Relaxed structures from a DFT study of these cases:
- the reaction Hf* + PMe3(g) → Hf(PMe3)* at a top Hf atom (originally bonded to 6 F) on amorphous HfF4
- the reaction Hf(PMe3)* + 4 F* → Hf vacancy + HfF4(PMe3)(g) at a top Hf atom (originally bonded to 6 F) on amorphous HfF4
- the reaction Hf* + 4 F* → Hf vacancy + HfF4(g) at a top Hf atom (originally bonded to 6 F) on amorphous HfF4
- the reaction Hf* + 4 F* + PMe3(g) → Hf vacancy + HfF4(PMe3)(g) at a top Hf atom (originally bonded to 6 F) on amorphous HfF4
- a top Hf atom (originally bonded to 6 F) carrying 1 PMe3 on amorphous HfF4

They can include metastable forms and reference structures, such as a clean host or a free molecule. Learned potentials proposed many of the starting structures, and made any amorphous part.

A slab (C3F84H9Hf21P), relaxed in r2SCAN+rVV10 with the first 41 atoms held:
118
Lattice="11.8 0 0 0 11.8 0 0 0 30" pbc="T T F"
F 5.717 9.584 6
F 1.492 7.548 6.907
F 9.397 2.659 7.144
F 1.214 11.111 7.293
F 5.964 4.958 7.647
F 2.848 3.16 7.697
F 9.274 11.02 7.718
F 5.382 11.571 7.737
F 3.58 6.214 7.822
F 3.494 8.928 7.803
Hf 5.394 9.531 7.841
F 5.854 7.575 8.051
F 11.416 1.073 8.326
F 5.754 2.096 8.572
F 0.294 3.442 8.555
F 7.288 9.639 8.612
F 8.407 6.707 8.658
Hf 2.073 7.484 8.687
Hf 10.201 2.698 8.822
F 10.072 4.825 8.817
F 11.653 7.276 8.796
F 3.118 0.094 8.944
F 1.584 5.478 9.087
Hf 5.205 5.897 9.073
Hf 1.021 11.507 9.11
F 1.482 9.423 9.271
Hf 2.189 3.504 9.42
Hf 8.826 10.73 9.517
Hf 5.036 0.693 9.615
F 9.318 0.978 9.594
F 9.474 8.8 9.646
Hf 9.971 6.732 9.745
F 4.931 10.3 9.732
F 11.016 10.793 9.744
F 8.427 3.249 9.844
F 3.878 7.447 9.807
F 1.375 1.622 9.867
F 7.02 11.754 9.894
F 3.743 4.77 10.005
F 3.712 2.307 10.123
F 6.196 4.356 10.172
F 6.252 6.876 10.531
F 10.858 2.751 10.869
F 1.642 7.351 10.864
F 10.905 5.319 10.995
F 1.714 11.21 11.124
F 6.034 1.948 11.171
F 1.314 3.764 11.3
F 8.685 6.668 11.339
F 11.063 7.749 11.255
F 7.403 8.966 11.42
F 4.143 0.23 11.485
Hf 7.351 3.433 11.56
F 9.02 11.063 11.593
F 8.408 1.674 12.035
F 11.299 0.347 12.132
F 9.155 4.099 12.23
F 6.878 5.232 12.403
Hf 7.003 7.361 12.414
Hf 11.368 3.971 12.475
F 2.263 9.213 12.504
F 0.72 5.682 12.747
Hf 0.775 7.729 12.66
F 5.046 7.098 12.82
F 11.505 9.511 12.849
Hf 2.86 11.127 12.788
F 4.623 10.07 12.856
Hf 9.678 0.496 13.117
F 2.381 1.321 13.083
F 4.093 4.456 13.337
F 10.556 2.354 13.437
F 6.794 2.995 13.516
F 2.54 6.951 13.561
F 1.161 3.372 13.745
F 10.857 7.197 13.681
F 4.64 1.529 13.814
F 6.71 8.867 13.848
F 8.345 6.993 13.896
F 6.561 11.591 13.912
F 9.431 10.457 14.03
F 1.264 11.008 14.081
F 10.635 4.796 14.163
Hf 3.097 2.878 14.345
F 8.391 1.255 14.635
Hf 4.101 6.257 14.672
F 0.92 8.5 14.691
F 10.929 0.255 14.796
F 3.602 11.028 14.769
F 5.992 5.973 14.859
F 4.329 8.416 14.912
Hf 11.361 10.031 14.91
Hf 5.454 10.115 14.851
Hf 6.402 1.695 15.057
F 2.806 4.688 15.296
Hf 9.809 6.392 15.332
F 4.92 3.103 15.5
F 10.111 8.559 15.586
F 8.647 4.914 15.714
F 2.519 1.931 15.854
F 5.548 0.127 16.043
F 11.371 6.165 16.383
F 6.358 9.496 16.406
F 3.892 6.56 16.527
F 7.099 2.283 16.696
F 0.084 10.324 16.696
H 6.284 7.308 17.321
H 6.693 5.593 17.467
P 8.638 6.963 17.724
C 6.875 6.585 17.879
H 8.32 9.337 17.884
H 9.935 8.862 18.444
H 9.266 4.787 18.521
C 8.876 8.602 18.465
C 9.432 5.804 18.878
H 10.505 5.99 18.91
H 6.574 6.609 18.928
H 8.518 8.616 19.496
H 9.006 5.909 19.878

A slab (C3F84H9Hf21P), relaxed in r2SCAN+rVV10 with the first 41 atoms held:
118
Lattice="11.8 0 0 0 11.8 0 0 0 30" pbc="T T F"
F 5.717 9.584 6
F 1.492 7.548 6.907
F 9.397 2.659 7.144
F 1.214 11.111 7.293
F 5.964 4.958 7.647
F 2.848 3.16 7.697
F 9.274 11.02 7.718
F 5.382 11.571 7.737
F 3.58 6.214 7.822
F 3.494 8.928 7.803
Hf 5.394 9.531 7.841
F 5.854 7.575 8.051
F 11.416 1.073 8.326
F 5.754 2.096 8.572
F 0.294 3.442 8.555
F 7.288 9.639 8.612
F 8.407 6.707 8.658
Hf 2.073 7.484 8.687
Hf 10.201 2.698 8.822
F 10.072 4.825 8.817
F 11.653 7.276 8.796
F 3.118 0.094 8.944
F 1.584 5.478 9.087
Hf 5.205 5.897 9.073
Hf 1.021 11.507 9.11
F 1.482 9.423 9.271
Hf 2.189 3.504 9.42
Hf 8.826 10.73 9.517
Hf 5.036 0.693 9.615
F 9.318 0.978 9.594
F 9.474 8.8 9.646
Hf 9.971 6.732 9.745
F 4.931 10.3 9.732
F 11.016 10.793 9.744
F 8.427 3.249 9.844
F 3.878 7.447 9.807
F 1.375 1.622 9.867
F 7.02 11.754 9.894
F 3.743 4.77 10.005
F 3.712 2.307 10.123
F 6.196 4.356 10.172
F 6.264 6.857 10.532
F 10.862 2.753 10.868
F 1.648 7.362 10.863
F 10.906 5.314 10.99
F 1.713 11.215 11.126
F 6.031 1.942 11.173
F 1.321 3.757 11.304
F 8.669 6.654 11.328
F 11.062 7.743 11.271
F 4.142 0.241 11.484
Hf 7.354 3.422 11.548
F 7.382 8.93 11.487
F 9.02 11.056 11.594
F 8.409 1.664 12.031
F 11.299 0.349 12.128
F 9.156 4.091 12.227
F 6.875 5.207 12.389
Hf 11.369 3.979 12.472
Hf 6.971 7.32 12.468
F 2.278 9.225 12.508
F 0.729 5.69 12.723
F 4.938 7.178 12.663
Hf 0.788 7.747 12.655
F 11.514 9.522 12.848
Hf 2.86 11.148 12.788
F 4.622 10.1 12.868
Hf 9.681 0.496 13.115
F 2.399 1.353 13.081
F 4.203 4.486 13.309
F 10.562 2.357 13.433
F 6.81 2.99 13.514
F 2.526 6.955 13.591
F 1.17 3.389 13.748
F 10.93 7.209 13.726
F 4.648 1.549 13.823
F 8.461 7.091 13.843
F 6.675 8.867 13.886
F 6.56 11.591 13.937
F 9.443 10.459 14.033
F 1.258 11.049 14.066
F 10.629 4.809 14.155
Hf 3.116 2.919 14.33
Hf 4.18 6.291 14.536
F 6.155 6.297 14.517
F 8.394 1.257 14.638
F 0.957 8.551 14.695
F 10.928 0.27 14.799
F 3.586 11.045 14.779
F 4.278 8.423 14.895
Hf 11.375 10.049 14.911
Hf 5.432 10.125 14.867
Hf 6.409 1.702 15.061
F 2.826 4.76 15.2
Hf 9.82 6.415 15.329
F 4.948 3.156 15.477
F 10.14 8.573 15.606
F 8.588 4.979 15.657
F 2.553 1.992 15.852
F 5.537 0.148 16.053
F 11.375 6.135 16.385
F 4.257 6.397 16.421
F 6.272 9.491 16.452
F 7.103 2.297 16.7
F 0.1 10.355 16.697
H 6.345 7.299 17.345
H 6.762 5.59 17.519
P 8.697 6.979 17.746
C 6.94 6.59 17.915
H 8.342 9.348 17.879
H 9.972 8.909 18.427
C 8.918 8.63 18.463
H 9.362 4.82 18.563
C 9.515 5.844 18.906
H 10.586 6.044 18.926
H 6.637 6.628 18.963
H 8.571 8.652 19.497
H 9.096 5.953 19.908

A slab (C3F84H9Hf21P), relaxed in r2SCAN+rVV10 with the first 41 atoms held:
118
Lattice="11.8 0 0 0 11.8 0 0 0 30" pbc="T T F"
F 5.717 9.584 6
F 1.492 7.548 6.907
F 9.397 2.659 7.144
F 1.214 11.111 7.293
F 5.964 4.958 7.647
F 2.848 3.16 7.697
F 9.274 11.02 7.718
F 5.382 11.571 7.737
F 3.58 6.214 7.822
F 3.494 8.928 7.803
Hf 5.394 9.531 7.841
F 5.854 7.575 8.051
F 11.416 1.073 8.326
F 5.754 2.096 8.572
F 0.294 3.442 8.555
F 7.288 9.639 8.612
F 8.407 6.707 8.658
Hf 2.073 7.484 8.687
Hf 10.201 2.698 8.822
F 10.072 4.825 8.817
F 11.653 7.276 8.796
F 3.118 0.094 8.944
F 1.584 5.478 9.087
Hf 5.205 5.897 9.073
Hf 1.021 11.507 9.11
F 1.482 9.423 9.271
Hf 2.189 3.504 9.42
Hf 8.826 10.73 9.517
Hf 5.036 0.693 9.615
F 9.318 0.978 9.594
F 9.474 8.8 9.646
Hf 9.971 6.732 9.745
F 4.931 10.3 9.732
F 11.016 10.793 9.744
F 8.427 3.249 9.844
F 3.878 7.447 9.807
F 1.375 1.622 9.867
F 7.02 11.754 9.894
F 3.743 4.77 10.005
F 3.712 2.307 10.123
F 6.196 4.356 10.172
F 6.264 6.857 10.532
F 10.862 2.753 10.868
F 1.647 7.362 10.862
F 10.905 5.314 10.99
F 1.713 11.215 11.126
F 6.031 1.941 11.173
F 1.321 3.757 11.304
F 8.669 6.654 11.328
F 11.061 7.742 11.272
F 4.141 0.241 11.484
Hf 7.354 3.422 11.549
F 7.383 8.93 11.489
F 9.019 11.056 11.594
F 8.409 1.664 12.031
F 11.299 0.349 12.127
F 9.156 4.091 12.227
F 6.875 5.207 12.39
Hf 11.368 3.98 12.472
Hf 6.971 7.32 12.468
F 2.279 9.225 12.507
F 0.727 5.69 12.723
F 4.939 7.178 12.667
Hf 0.788 7.748 12.656
F 11.515 9.522 12.848
Hf 2.86 11.148 12.787
F 4.622 10.101 12.868
Hf 9.681 0.496 13.115
F 2.399 1.353 13.081
F 4.199 4.486 13.31
F 10.562 2.357 13.434
F 6.809 2.988 13.513
F 2.525 6.953 13.589
F 1.17 3.39 13.748
F 10.932 7.211 13.73
F 4.647 1.548 13.823
F 8.46 7.088 13.844
F 6.673 8.864 13.889
F 6.56 11.589 13.939
F 9.444 10.458 14.033
F 1.257 11.049 14.065
F 10.627 4.81 14.155
Hf 3.115 2.918 14.33
Hf 4.177 6.291 14.54
F 6.151 6.289 14.525
F 8.393 1.256 14.637
F 0.96 8.552 14.694
F 10.926 0.269 14.8
F 3.584 11.046 14.778
F 4.274 8.424 14.892
Hf 11.377 10.049 14.911
Hf 5.43 10.124 14.868
Hf 6.408 1.701 15.061
F 2.826 4.758 15.203
Hf 9.818 6.415 15.331
F 4.949 3.155 15.477
F 10.142 8.573 15.609
F 8.591 4.976 15.663
F 2.552 1.992 15.852
F 5.535 0.148 16.053
F 11.37 6.132 16.39
F 4.247 6.405 16.425
F 6.267 9.491 16.454
F 7.103 2.291 16.701
F 0.104 10.355 16.695
H 6.34 7.29 17.349
H 6.766 5.582 17.514
P 8.695 6.976 17.746
C 6.94 6.581 17.914
H 8.337 9.346 17.893
H 9.969 8.906 18.432
H 9.378 4.815 18.539
C 8.916 8.625 18.47
C 9.516 5.836 18.898
H 10.584 6.049 18.932
H 6.639 6.613 18.963
H 8.572 8.639 19.506
H 9.085 5.926 19.897

A slab (C3F84H9Hf21P), relaxed in r2SCAN+rVV10 with the first 41 atoms held:
118
Lattice="11.8 0 0 0 11.8 0 0 0 30" pbc="T T F"
F 5.717 9.584 6
F 1.492 7.548 6.907
F 9.397 2.659 7.144
F 1.214 11.111 7.293
F 5.964 4.958 7.647
F 2.848 3.16 7.697
F 9.274 11.02 7.718
F 5.382 11.571 7.737
F 3.58 6.214 7.822
F 3.494 8.928 7.803
Hf 5.394 9.531 7.841
F 5.854 7.575 8.051
F 11.416 1.073 8.326
F 5.754 2.096 8.572
F 0.294 3.442 8.555
F 7.288 9.639 8.612
F 8.407 6.707 8.658
Hf 2.073 7.484 8.687
Hf 10.201 2.698 8.822
F 10.072 4.825 8.817
F 11.653 7.276 8.796
F 3.118 0.094 8.944
F 1.584 5.478 9.087
Hf 5.205 5.897 9.073
Hf 1.021 11.507 9.11
F 1.482 9.423 9.271
Hf 2.189 3.504 9.42
Hf 8.826 10.73 9.517
Hf 5.036 0.693 9.615
F 9.318 0.978 9.594
F 9.474 8.8 9.646
Hf 9.971 6.732 9.745
F 4.931 10.3 9.732
F 11.016 10.793 9.744
F 8.427 3.249 9.844
F 3.878 7.447 9.807
F 1.375 1.622 9.867
F 7.02 11.754 9.894
F 3.743 4.77 10.005
F 3.712 2.307 10.123
F 6.196 4.356 10.172
F 6.264 6.857 10.532
F 10.862 2.752 10.868
F 1.647 7.362 10.862
F 10.905 5.314 10.989
F 1.713 11.215 11.126
F 6.031 1.942 11.173
F 1.321 3.756 11.304
F 8.669 6.653 11.327
F 11.061 7.742 11.272
F 4.141 0.242 11.484
Hf 7.354 3.422 11.549
F 7.383 8.93 11.487
F 9.02 11.056 11.595
F 8.409 1.665 12.032
F 11.299 0.349 12.128
F 9.157 4.091 12.228
F 6.875 5.207 12.391
Hf 11.369 3.979 12.471
Hf 6.971 7.32 12.469
F 2.278 9.225 12.507
F 0.728 5.69 12.721
F 4.937 7.18 12.663
Hf 0.788 7.748 12.655
F 11.515 9.522 12.848
Hf 2.86 11.149 12.787
F 4.621 10.101 12.867
Hf 9.681 0.496 13.116
F 2.399 1.354 13.081
F 4.204 4.488 13.31
F 10.563 2.356 13.433
F 6.81 2.989 13.514
F 2.525 6.954 13.59
F 1.17 3.39 13.747
F 10.933 7.211 13.73
F 4.648 1.55 13.823
F 8.463 7.094 13.842
F 6.675 8.869 13.886
F 6.559 11.592 13.937
F 9.444 10.457 14.035
F 1.258 11.049 14.065
F 10.63 4.81 14.156
Hf 3.116 2.919 14.33
Hf 4.178 6.292 14.536
F 6.154 6.3 14.519
F 8.394 1.257 14.639
F 0.96 8.552 14.695
F 10.927 0.269 14.8
F 3.586 11.046 14.778
F 4.277 8.425 14.893
Hf 11.377 10.049 14.911
Hf 5.432 10.125 14.866
Hf 6.409 1.702 15.061
F 2.824 4.76 15.198
Hf 9.82 6.414 15.329
F 4.947 3.157 15.477
F 8.584 4.979 15.648
F 10.144 8.571 15.612
F 2.551 1.992 15.851
F 5.537 0.149 16.053
F 11.369 6.129 16.391
F 4.245 6.401 16.421
F 6.271 9.493 16.452
F 7.103 2.299 16.699
F 0.106 10.358 16.694
H 6.336 7.293 17.352
H 6.755 5.582 17.506
P 8.691 6.971 17.744
C 6.934 6.578 17.912
H 8.337 9.34 17.881
H 9.964 8.897 18.436
H 9.388 4.811 18.534
C 8.909 8.62 18.466
C 9.512 5.832 18.899
H 10.577 6.056 18.942
H 6.634 6.604 18.962
H 8.556 8.641 19.499
H 9.071 5.913 19.894
